Relaxed crystal structures

KPt2Bi2 (P21/m), relaxed in r2SCAN+rVV10:
{"group": "P2_1/m", "cell": {"a": 5.051, "b": 4.839, "c": 10.409, "beta": 92.94}, "sites": [["K", "2e", 0.2408, 0.25, 0.247], ["Pt", "2e", 0.2665, 0.25, 0.623], ["Pt", "2e", 0.831, 0.25, 0.0058], ["Bi", "2e", 0.3126, 0.25, 0.8898], ["Bi", "2e", 0.7537, 0.25, 0.505]]}

Th3Pt3Bi4 (I-43d), relaxed in r2SCAN+rVV10:
{"group": "I-43d", "cell": {"a": 10.053}, "sites": [["Th", "12a", 0.375, 0, 0.25], ["Pt", "12b", 0.875, 0, 0.25], ["Bi", "16c", 0.088, 0.088, 0.088]]}

Ba3Hg3Bi4 (I-43d), relaxed in PBE:
{"group": "I-43d", "cell": {"a": 11.183}, "sites": [["Ba", "12a", 0.375, 0, 0.25], ["Hg", "12b", 0.875, 0, 0.25], ["Bi", "16c", 0.0838, 0.0838, 0.0838]]}

Sr2MgHg3Bi4 (P3m1), relaxed in r2SCAN+rVV10:
{"group": "P3m1", "cell": {"a": 4.862, "c": 15.723}, "sites": [["Sr", "1a", 0, 0, 0], ["Sr", "1a", 0, 0, 0.4988], ["Bi", "1b", "1/3", "2/3", 0.1246], ["Hg", "1c", "2/3", "1/3", 0.1754], ["Hg", "1b", "1/3", "2/3", 0.323], ["Bi", "1c", "2/3", "1/3", 0.3748], ["Bi", "1b", "1/3", "2/3", 0.6229], ["Hg", "1c", "2/3", "1/3", 0.6846], ["Mg", "1b", "1/3", "2/3", 0.8127], ["Bi", "1c", "2/3", "1/3", 0.8763]]}

Ba2MgZn3Bi4 (P-4m2), relaxed in PBE:
{"group": "P-4m2", "cell": {"a": 4.594, "c": 14.564}, "sites": [["Zn", "1a", 0, 0, 0], ["Zn", "1b", 0.5, 0.5, 0], ["Zn", "1c", 0.5, 0.5, 0.5], ["Mg", "1d", 0, 0, 0.5], ["Bi", "2g", 0, 0.5, 0.1186], ["Bi", "2g", 0, 0.5, 0.3746], ["Ba", "2g", 0, 0.5, 0.7573]]}

Ba2MgCd3Bi4 (P-4m2), relaxed in r2SCAN+rVV10:
{"group": "P-4m2", "cell": {"a": 4.614, "c": 15.042}, "sites": [["Cd", "1a", 0, 0, 0], ["Cd", "1b", 0.5, 0.5, 0], ["Cd", "1c", 0.5, 0.5, 0.5], ["Mg", "1d", 0, 0, 0.5], ["Bi", "2g", 0, 0.5, 0.1287], ["Bi", "2g", 0, 0.5, 0.3749], ["Ba", "2g", 0, 0.5, 0.7511]]}

Ba2MgCd3Bi4 (P-4m2), relaxed in PBE:
{"group": "P-4m2", "cell": {"a": 4.712, "c": 14.985}, "sites": [["Cd", "1a", 0, 0, 0], ["Cd", "1b", 0.5, 0.5, 0], ["Cd", "1c", 0.5, 0.5, 0.5], ["Mg", "1d", 0, 0, 0.5], ["Bi", "2g", 0, 0.5, 0.1317], ["Bi", "2g", 0, 0.5, 0.3726], ["Ba", "2g", 0, 0.5, 0.7523]]}

Ba2MgHg3Bi4 (P-4m2), relaxed in r2SCAN+rVV10:
{"group": "P-4m2", "cell": {"a": 4.746, "c": 14.263}, "sites": [["Hg", "1a", 0, 0, 0], ["Hg", "1b", 0.5, 0.5, 0], ["Hg", "1c", 0.5, 0.5, 0.5], ["Mg", "1d", 0, 0, 0.5], ["Bi", "2g", 0, 0.5, 0.1363], ["Bi", "2g", 0, 0.5, 0.371], ["Ba", "2g", 0, 0.5, 0.7627]]}

Ba2MgCd3Bi4 (P4/nmm), relaxed in r2SCAN+rVV10:
{"group": "P4/nmm", "origin": 1, "cell": {"a": 4.624, "c": 29.953}, "sites": [["Mg", "2a", 0, 0, 0], ["Cd", "2b", 0, 0, 0.5], ["Cd", "4f", 0, 0, 0.2496], ["Bi", "2c", 0, 0.5, 0.0607], ["Bi", "2c", 0, 0.5, 0.1848], ["Bi", "2c", 0, 0.5, 0.5645], ["Bi", "2c", 0, 0.5, 0.6859], ["Ba", "2c", 0, 0.5, 0.3747], ["Ba", "2c", 0, 0.5, 0.8744]]}

Ba2MgZn3Bi4 (C222), relaxed in r2SCAN+rVV10:
{"group": "C222", "cell": {"a": 6.327, "b": 14.762, "c": 6.324}, "sites": [["Mg", "2a", 0, 0, 0], ["Zn", "2b", 0, 0.5, 0], ["Zn", "2c", 0.5, 0, 0.5], ["Zn", "2d", 0, 0, 0.5], ["Bi", "8l", 0.2555, 0.1194, 0.2552], ["Ba", "4k", 0.25, 0.25, 0.7494]]}
